Relaxed point defects in Sb8Se9S3 (P-1)

Each is one defect in a periodic cell, named by the atoms that it adds and removes. Nearby atoms may have rearranged, and its site needn't be the most stable one. Unless it was free, the lattice is the bulk crystal's, which may come from another functional.

Cr in place of one Sb atom (CrS12Sb31Se36, charge +3, atomic moments summing to 1.9 μB), relaxed in r2SCAN+rVV10:
80
Lattice="3.9864 -0.0752 11.9269 7.8904 11.5431 -0.0121 -7.9058 11.5371 0.0012" pbc="T T T"
Sb -4.958 9.562 0.329
Sb -0.958 9.594 0.278
Sb 2.945 9.621 0.257
Sb -0.944 21.127 0.341
S 2.977 4.441 0.595
S 2.92 15.965 0.624
Se -0.97 4.252 0.708
Se -0.957 15.771 0.675
S 0.991 10.819 1.32
S -6.886 10.842 1.38
Se -2.908 10.963 1.555
Se 4.893 10.964 1.561
Sb -3.026 17.679 1.649
Sb -3.013 6.124 1.672
Sb 1.017 6.233 1.705
Sb 0.997 17.836 1.695
Se -1.021 7.995 2.414
Se 2.993 8.015 2.448
Se -1.031 19.584 2.476
Se 2.965 19.586 2.512
Se 0.983 2.199 3.445
Se 0.951 13.692 3.448
Se 4.881 13.75 3.544
Se -2.874 13.742 3.558
Sb -1.041 11.856 4.214
Sb 2.964 11.95 4.182
Sb -4.891 11.923 4.27
Sb 6.846 11.868 4.3
Se -0.989 16.719 4.376
Se 2.916 16.661 4.425
Se -1.076 5.102 4.488
Se 2.998 5.059 4.521
Se 0.968 9.78 5.062
S -2.981 10.188 5.354
S 4.935 10.2 5.375
Se 0.983 21.553 5.363
Sb 0.934 15.384 5.595
Sb 0.977 3.474 5.718
Sb -2.902 15.409 5.722
Sb 4.871 15.39 5.715
Sb -0.961 7.513 6.226
Sb 2.936 7.604 6.282
Sb 6.907 7.795 6.3
Sb 2.967 19.355 6.36
S 6.949 12.956 6.501
Se 2.947 1.551 6.603
S -0.71 12.555 6.582
Se 2.65 12.739 6.666
Cr 0.932 10.889 7.126
Se 0.976 17.939 7.46
Se 0.994 6.372 7.564
Se 4.915 6.395 7.55
Sb -2.773 11.113 7.643
Sb 4.789 11.155 7.648
Se 4.95 17.92 7.553
Sb 8.838 11.102 7.747
Se -0.775 9.417 8.234
Se 2.728 9.494 8.261
Se 6.844 9.308 8.458
Se 3 20.894 8.492
Se 1.037 15.002 9.432
Se 1.025 3.437 9.495
Se 5.022 3.467 9.488
Se 5.014 14.983 9.466
Sb 3.017 5.204 10.242
Sb 2.986 16.733 10.226
Sb 7.043 5.367 10.27
Se -0.914 12.048 10.344
Sb 7.032 16.85 10.298
Se 6.994 12.067 10.385
S 3.015 12.171 10.513
S 10.898 12.18 10.535
S 1.016 7.042 11.347
Se 4.981 7.215 11.26
S 1.058 18.586 11.318
Se 4.971 18.852 11.262
Sb 4.988 1.829 11.585
Sb 1.08 13.385 11.599
Sb 4.953 13.407 11.596
Sb 8.973 13.366 11.669

Cr in place of one Sb atom (CrS12Sb31Se36, charge +1, atomic moments summing to 1.9 μB), loosely relaxed in r2SCAN+rVV10:
80
Lattice="3.9864 -0.0752 11.9269 7.8904 11.5431 -0.0121 -7.9058 11.5371 0.0012" pbc="T T T"
Sb -4.978 9.57 0.312
Sb -0.949 9.584 0.319
Sb 2.945 9.599 0.339
Sb -0.962 21.101 0.356
S 2.949 15.957 0.548
Se -0.965 4.249 0.644
S 2.959 4.403 0.568
Se -0.999 15.778 0.627
S -6.907 10.812 1.397
S 0.982 10.821 1.393
Se -2.973 10.921 1.521
Se 4.955 10.939 1.592
Sb -3.028 6.139 1.658
Sb 0.998 6.244 1.726
Sb -3.047 17.643 1.662
Sb 0.973 17.755 1.714
Se -1.023 8.004 2.455
Se 2.969 8.012 2.509
Se -1.028 19.52 2.464
Se 2.949 19.553 2.478
Se 0.995 13.645 3.425
Se -2.933 13.709 3.446
Se 0.783 2.004 3.564
Se 5.169 13.603 3.618
Sb -1.008 11.842 4.213
Sb -5.034 11.927 4.208
Sb 3.181 11.899 4.254
Se 2.957 5.029 4.42
Se -0.971 5.12 4.392
Se 2.989 16.583 4.402
Se -0.975 16.659 4.411
Cr 6.884 12.034 4.65
Se 8.654 10.247 5.207
Se 1.016 9.929 5.33
S -2.965 10.066 5.396
S 5.187 10.446 5.357
Sb 0.985 15.196 5.544
Sb 0.962 3.734 5.636
Sb -2.958 15.226 5.606
Sb 4.991 15.396 5.674
Sb 6.897 7.571 6.25
Sb -0.967 7.882 6.207
Sb 3.029 7.695 6.285
Sb 2.924 19.247 6.26
S -0.981 12.832 6.476
Se 2.97 1.489 6.573
Se 2.947 12.999 6.623
S 6.948 13.039 6.655
Se 1.024 6.441 7.429
Se 4.875 17.936 7.443
Se 4.959 6.319 7.54
Se 0.976 17.887 7.473
Sb -2.92 11.136 7.603
Sb 0.986 11.095 7.662
Sb 8.796 11.084 7.688
Sb 5.018 11.245 7.726
Se 6.889 9.28 8.407
Se 3.077 9.368 8.381
Se 2.886 20.883 8.392
Se -1.022 9.252 8.46
Se 1.03 3.441 9.439
Se 1.015 14.958 9.396
Se 4.998 14.997 9.444
Se 5.002 3.441 9.453
Sb 3.001 5.222 10.194
Sb 2.981 16.754 10.173
Sb 7.017 16.869 10.231
Sb 7.019 5.324 10.25
Se -0.961 12.046 10.363
Se 6.975 12.06 10.452
S 3.007 12.17 10.531
S 10.872 12.181 10.536
S 1.03 7.033 11.328
Se 4.992 7.206 11.267
S 1.013 18.567 11.344
Se 4.948 18.739 11.263
Sb 4.94 1.876 11.58
Sb 1.044 13.41 11.581
Sb 8.969 13.445 11.641
Sb 4.93 13.45 11.595

Cr in place of one Sb atom (CrS12Sb31Se36, charge -1, atomic moments summing to 3.3 μB), loosely relaxed in r2SCAN+rVV10:
80
Lattice="3.9864 -0.0752 11.9269 7.8904 11.5431 -0.0121 -7.9058 11.5371 0.0012" pbc="T T T"
Sb -4.968 9.552 0.295
Sb -0.953 9.564 0.312
Sb 2.943 9.604 0.303
Sb -0.953 21.092 0.35
S 2.958 15.933 0.545
Se -0.97 4.246 0.641
S 2.97 4.416 0.569
Se -1.004 15.799 0.617
S -6.89 10.795 1.388
S 0.973 10.801 1.384
Se -2.967 10.908 1.512
Se 4.946 10.901 1.574
Sb -3.028 6.112 1.677
Sb 1.001 6.225 1.745
Sb -3.048 17.656 1.675
Sb 0.973 17.749 1.735
Se -1.023 7.995 2.452
Se 2.957 8.02 2.492
Se -1.014 19.526 2.47
Se 2.955 19.551 2.475
Se 0.981 13.648 3.389
Se -2.944 13.705 3.409
Se 0.832 1.975 3.494
Se 5.122 13.61 3.499
Sb -5.035 11.862 4.202
Sb -1.003 11.878 4.223
Sb 3.174 11.875 4.206
Se 2.945 5.035 4.412
Se -0.981 5.102 4.39
Se 2.971 16.59 4.4
Se -0.999 16.682 4.39
Cr 6.888 11.981 4.539
Se 1.023 9.952 5.325
Se 8.702 10.228 5.284
S 5.135 10.417 5.348
S -2.96 10.052 5.43
Sb 0.951 3.658 5.549
Sb 0.959 15.214 5.502
Sb -2.954 15.231 5.557
Sb 4.953 15.251 5.587
Sb 6.901 7.697 6.316
Sb -0.985 7.768 6.273
Sb 2.972 19.34 6.345
Sb 2.989 7.742 6.357
Se 2.978 1.471 6.542
S -0.983 12.864 6.461
Se 2.943 13.037 6.542
S 6.93 13.048 6.826
Se 1.011 6.364 7.443
Se 4.959 6.338 7.535
Se 0.976 17.928 7.477
Se 4.906 17.91 7.462
Sb -2.947 11.095 7.644
Sb 1.004 11.044 7.677
Sb 8.754 11.288 7.696
Sb 5.069 11.381 7.653
Se 3.032 9.357 8.434
Se 6.873 9.365 8.416
Se 2.925 20.906 8.45
Se -0.988 9.25 8.47
Se 1.023 14.97 9.42
Se 4.988 14.988 9.441
Se 1.041 3.419 9.458
Se 5.012 3.44 9.458
Sb 3.016 5.223 10.183
Sb 7.021 5.335 10.243
Sb 2.998 16.77 10.159
Sb 7.025 16.86 10.228
Se -0.947 12.06 10.377
Se 6.961 12.065 10.482
S 2.994 12.18 10.534
S 10.901 12.183 10.561
S 1.026 7.014 11.343
Se 4.975 7.184 11.282
Se 4.967 18.728 11.278
S 1.016 18.578 11.352
Sb 4.96 1.88 11.598
Sb 1.046 13.405 11.602
Sb 4.917 13.457 11.6
Sb 8.982 13.445 11.662

Cr in place of one Sb atom (CrS12Sb31Se36, charge -3, atomic moments summing to 3.3 μB), loosely relaxed in r2SCAN+rVV10:
80
Lattice="3.9864 -0.0752 11.9269 7.8904 11.5431 -0.0121 -7.9058 11.5371 0.0012" pbc="T T T"
Sb 2.905 9.543 0.244
Sb -0.974 9.521 0.331
Sb -4.968 9.701 0.294
Sb -0.947 21.172 0.335
Se -0.977 4.22 0.631
S 2.953 4.451 0.576
S 2.941 15.932 0.616
Se -0.986 15.815 0.681
S 0.975 10.774 1.367
S -6.905 10.837 1.455
Se -2.986 10.926 1.603
Se 4.91 10.88 1.553
Sb -3.062 6.154 1.706
Sb 0.996 6.177 1.698
Sb -3.1 17.657 1.701
Sb 0.924 17.777 1.795
Se 2.942 8.031 2.437
Se -1.022 7.981 2.475
Se -1.029 19.567 2.47
Se 2.955 19.567 2.493
Se 1.101 13.791 3.427
Se -2.953 13.944 3.375
Se 0.836 2.328 3.498
Se 4.953 13.712 3.476
Sb 2.921 11.88 4.236
Sb -4.994 12.221 4.203
Se 3.144 5.277 4.303
Sb 6.949 11.855 4.263
Sb -1.041 12.029 4.285
Se 3.138 16.604 4.446
Se -0.861 16.714 4.406
Se -0.942 5.014 4.522
Se 0.861 10.093 5.276
Se 1.113 21.69 5.297
S 4.944 10.104 5.373
S -3.01 10.536 5.368
Cr 1.182 3.902 5.469
Sb -2.97 15.366 5.588
Sb 5.03 15.074 5.699
Sb 0.938 15.259 5.694
Sb 3.551 18.936 5.763
Sb -1.396 7.318 5.89
Sb 2.891 7.446 6.229
Sb 7.069 7.61 6.282
S -0.965 13.224 6.421
Se 2.746 1.97 6.477
S 6.831 12.842 6.532
Se 2.967 12.979 6.593
Se 1.331 5.686 7.365
Se 4.989 6.473 7.481
Sb 5.003 11.14 7.572
Se 0.859 17.731 7.585
Sb 8.998 11.022 7.734
Se 4.922 17.735 7.653
Sb 0.91 10.883 7.752
Sb -2.957 11.117 7.753
Se -1.155 9.27 8.382
Se 7.029 9.291 8.421
Se 3.062 20.887 8.398
Se 2.784 9.17 8.469
Se 4.988 3.423 9.423
Se 0.992 3.346 9.543
Se 1.017 14.962 9.502
Se 4.985 14.961 9.528
Sb 2.932 5.16 10.079
Sb 7.106 5.376 10.172
Sb 2.997 16.797 10.228
Sb 6.995 16.85 10.299
Se 6.939 12.093 10.442
Se -0.928 12.081 10.493
S 2.969 12.171 10.579
S 10.887 12.217 10.698
Se 4.937 7.248 11.279
S 1.014 18.578 11.302
Se 4.965 18.72 11.307
S 1.006 7.044 11.364
Sb 4.917 2.045 11.671
Sb 1.056 13.4 11.708
Sb 4.916 13.397 11.655
Sb 8.924 13.432 11.765

Cr in place of one Sb atom (CrS12Sb31Se36, charge -2, atomic moments summing to 2.6 μB), relaxed in r2SCAN+rVV10:
80
Lattice="3.9864 -0.0752 11.9269 7.8904 11.5431 -0.0121 -7.9058 11.5371 0.0012" pbc="T T T"
Sb -0.973 9.516 0.337
Sb 2.903 9.542 0.284
Sb -4.97 9.683 0.304
Sb -0.948 21.178 0.335
Se -0.976 4.217 0.639
S 2.954 4.439 0.564
S 2.942 15.93 0.617
Se -0.996 15.82 0.668
S 0.971 10.781 1.379
S -6.904 10.832 1.465
Se -2.99 10.926 1.599
Se 4.915 10.881 1.573
Sb -3.067 6.149 1.7
Sb 1.013 6.199 1.691
Sb -3.07 17.643 1.659
Sb 0.935 17.772 1.774
Se -1.034 19.549 2.447
Se -1.023 7.973 2.476
Se 2.95 8.018 2.474
Se 2.948 19.563 2.489
Se 1.094 13.806 3.422
Se -2.941 13.958 3.357
Se 0.84 2.332 3.491
Se 4.961 13.735 3.462
Sb 2.925 11.92 4.232
Sb -4.977 12.225 4.204
Sb 6.928 11.867 4.277
Sb -1.053 12.052 4.282
Se 2.98 5.162 4.354
Se 3.139 16.603 4.44
Se -0.88 16.742 4.396
Se -0.902 5.013 4.514
Se 0.877 10.123 5.276
Se 1.125 21.726 5.308
S 4.963 10.142 5.375
S -3.018 10.547 5.39
Cr 1.185 3.873 5.471
Sb -2.949 15.328 5.605
Sb 5.001 15.053 5.717
Sb 0.915 15.273 5.687
Sb 3.558 18.923 5.755
Sb -1.382 7.315 5.853
Sb 2.87 7.455 6.265
Sb 7.072 7.595 6.263
S -0.973 13.262 6.417
Se 2.732 2.062 6.452
S 6.863 12.907 6.538
Se 2.969 13.031 6.594
Se 1.311 5.664 7.365
Se 4.987 6.484 7.479
Sb 5.027 11.189 7.562
Se 0.87 17.759 7.582
Se 4.951 17.757 7.644
Sb 0.9 10.878 7.759
Sb 9.011 10.98 7.776
Sb -2.961 11.076 7.795
Se -1.154 9.258 8.388
Se 7.029 9.312 8.421
Se 3.069 20.841 8.429
Se 2.78 9.164 8.462
Se 4.993 3.422 9.421
Se 0.992 3.339 9.541
Se 1.018 14.952 9.479
Se 4.987 14.951 9.508
Sb 2.94 5.15 10.108
Sb 7.091 5.344 10.166
Sb 3.011 16.774 10.204
Sb 6.998 16.847 10.302
Se -0.936 12.076 10.486
Se 6.94 12.078 10.457
S 2.969 12.153 10.561
S 10.885 12.216 10.7
Se 4.934 7.251 11.266
S 1.018 18.559 11.317
Se 4.965 18.719 11.289
S 1.007 7.036 11.358
Sb 4.915 13.378 11.641
Sb 4.927 2.028 11.664
Sb 1.055 13.39 11.683
Sb 8.931 13.443 11.772

Cr in place of one Sb atom (CrS12Sb31Se36, atomic moments summing to 2.6 μB), loosely relaxed in r2SCAN+rVV10:
80
Lattice="3.9864 -0.0752 11.9269 7.8904 11.5431 -0.0121 -7.9058 11.5371 0.0012" pbc="T T T"
Sb -4.973 9.56 0.303
Sb -0.954 9.577 0.319
Sb 2.944 9.581 0.325
Sb -0.958 21.085 0.345
S 2.953 15.939 0.549
Se -0.975 4.251 0.635
S 2.969 4.402 0.567
Se -1.001 15.792 0.619
S -6.904 10.802 1.386
S 0.98 10.807 1.389
Se -2.971 10.921 1.514
Se 4.953 10.925 1.571
Sb -3.028 6.127 1.674
Sb 0.996 6.223 1.738
Sb -3.044 17.648 1.663
Sb 0.98 17.751 1.73
Se -1.019 7.996 2.452
Se 2.959 8.013 2.505
Se -1.018 19.523 2.468
Se 2.952 19.556 2.481
Se -2.952 13.707 3.42
Se 0.998 13.655 3.398
Se 0.774 1.965 3.556
Se 5.18 13.587 3.59
Sb -5.032 11.878 4.211
Sb -1.005 11.857 4.205
Sb 3.149 11.894 4.215
Se 2.934 5.011 4.402
Se -0.978 5.105 4.403
Se 2.984 16.57 4.393
Se -0.994 16.673 4.392
Cr 6.892 12 4.623
Se 1.022 9.958 5.328
Se 8.662 10.254 5.268
S 5.189 10.45 5.333
S -2.955 10.063 5.429
Sb 0.966 15.215 5.523
Sb 0.946 3.701 5.615
Sb -2.954 15.229 5.571
Sb 4.964 15.313 5.655
Sb 3.01 7.709 6.306
Sb 6.893 7.657 6.298
Sb -0.982 7.81 6.252
Sb 2.95 19.299 6.31
S -0.982 12.849 6.453
Se 2.985 1.468 6.558
Se 2.95 13.025 6.564
S 6.934 13.006 6.656
Se 1.029 6.401 7.446
Se 4.957 6.324 7.534
Se 0.971 17.918 7.484
Se 4.894 17.941 7.463
Sb -2.927 11.134 7.637
Sb 0.996 11.084 7.672
Sb 8.809 11.207 7.724
Sb 5.034 11.291 7.688
Se 6.888 9.329 8.424
Se 3.056 9.363 8.394
Se 2.909 20.902 8.417
Se -0.984 9.257 8.454
Se 1.027 3.431 9.447
Se 5.007 3.442 9.448
Se 1.02 14.967 9.408
Se 4.991 14.995 9.446
Sb 3.006 5.229 10.184
Sb 7.017 5.326 10.248
Sb 2.985 16.769 10.162
Sb 7.012 16.872 10.238
Se -0.951 12.056 10.371
Se 6.96 12.068 10.449
S 3.001 12.174 10.529
S 10.891 12.183 10.54
S 1.027 7.028 11.343
Se 4.982 7.199 11.283
S 1.015 18.58 11.348
Se 4.956 18.738 11.276
Sb 4.953 1.882 11.583
Sb 1.045 13.409 11.591
Sb 4.922 13.45 11.596
Sb 8.973 13.438 11.641

Cr in place of one Sb atom (CrS12Sb31Se36, charge +2, atomic moments summing to 1.2 μB), relaxed in r2SCAN+rVV10:
80
Lattice="3.9864 -0.0752 11.9269 7.8904 11.5431 -0.0121 -7.9058 11.5371 0.0012" pbc="T T T"
Sb -0.957 9.568 0.303
Sb 2.943 9.588 0.295
Sb -4.955 9.534 0.37
Sb -0.941 21.106 0.376
S 2.983 4.435 0.58
Se -0.952 15.79 0.643
S 2.928 15.962 0.603
Se -0.975 4.27 0.675
S 0.988 10.817 1.323
S -6.887 10.846 1.387
Se -2.895 10.962 1.559
Se 4.882 10.966 1.566
Sb -3.013 6.125 1.673
Sb 1.011 6.206 1.745
Sb -3.03 17.67 1.661
Sb 0.992 17.823 1.742
Se -1.014 7.982 2.437
Se 2.988 8.01 2.481
Se -1.031 19.574 2.508
Se 2.968 19.589 2.55
Se 0.981 2.195 3.439
Se 0.953 13.682 3.443
Se 4.885 13.746 3.545
Se -2.876 13.743 3.55
Sb -1.049 11.835 4.195
Sb 2.97 11.931 4.162
Sb -4.89 11.922 4.258
Sb 6.847 11.864 4.293
Se -0.988 16.704 4.379
Se 2.92 16.652 4.428
Se -1.076 5.095 4.488
Se 3.002 5.055 4.526
Se 0.969 9.788 5.058
S -2.984 10.191 5.359
S 4.94 10.198 5.378
Se 0.987 21.557 5.369
Sb 0.937 15.368 5.589
Sb 0.979 3.473 5.714
Sb -2.904 15.391 5.719
Sb 4.875 15.382 5.714
Sb -0.965 7.53 6.218
Sb 2.941 7.619 6.277
Sb 6.91 7.804 6.3
Sb 2.967 19.362 6.366
S 6.951 12.953 6.496
Se 2.944 1.546 6.594
S -0.716 12.557 6.564
Se 2.657 12.736 6.648
Cr 0.929 10.901 7.133
Se 4.919 6.404 7.545
Se 0.977 17.937 7.453
Se 4.952 17.927 7.549
Se 0.995 6.385 7.551
Sb -2.768 11.122 7.649
Sb 4.783 11.16 7.651
Sb 8.831 11.106 7.756
Se -0.781 9.417 8.236
Se 2.73 9.494 8.265
Se 6.847 9.308 8.463
Se 2.999 20.899 8.497
Se 1.037 15.005 9.406
Se 5.014 14.991 9.444
Se 1.027 3.437 9.461
Se 5.016 3.481 9.467
Sb 3.018 5.221 10.21
Sb 2.99 16.747 10.194
Sb 7.046 5.378 10.268
Se -0.913 12.059 10.341
Sb 7.037 16.848 10.283
Se 6.99 12.063 10.385
S 3.013 12.173 10.509
S 10.894 12.185 10.534
Se 4.982 7.195 11.3
S 1.052 18.591 11.34
Se 4.971 18.85 11.309
S 1.006 7.065 11.364
Sb 4.985 1.849 11.56
Sb 1.081 13.416 11.575
Sb 4.951 13.423 11.571
Sb 8.96 13.393 11.641
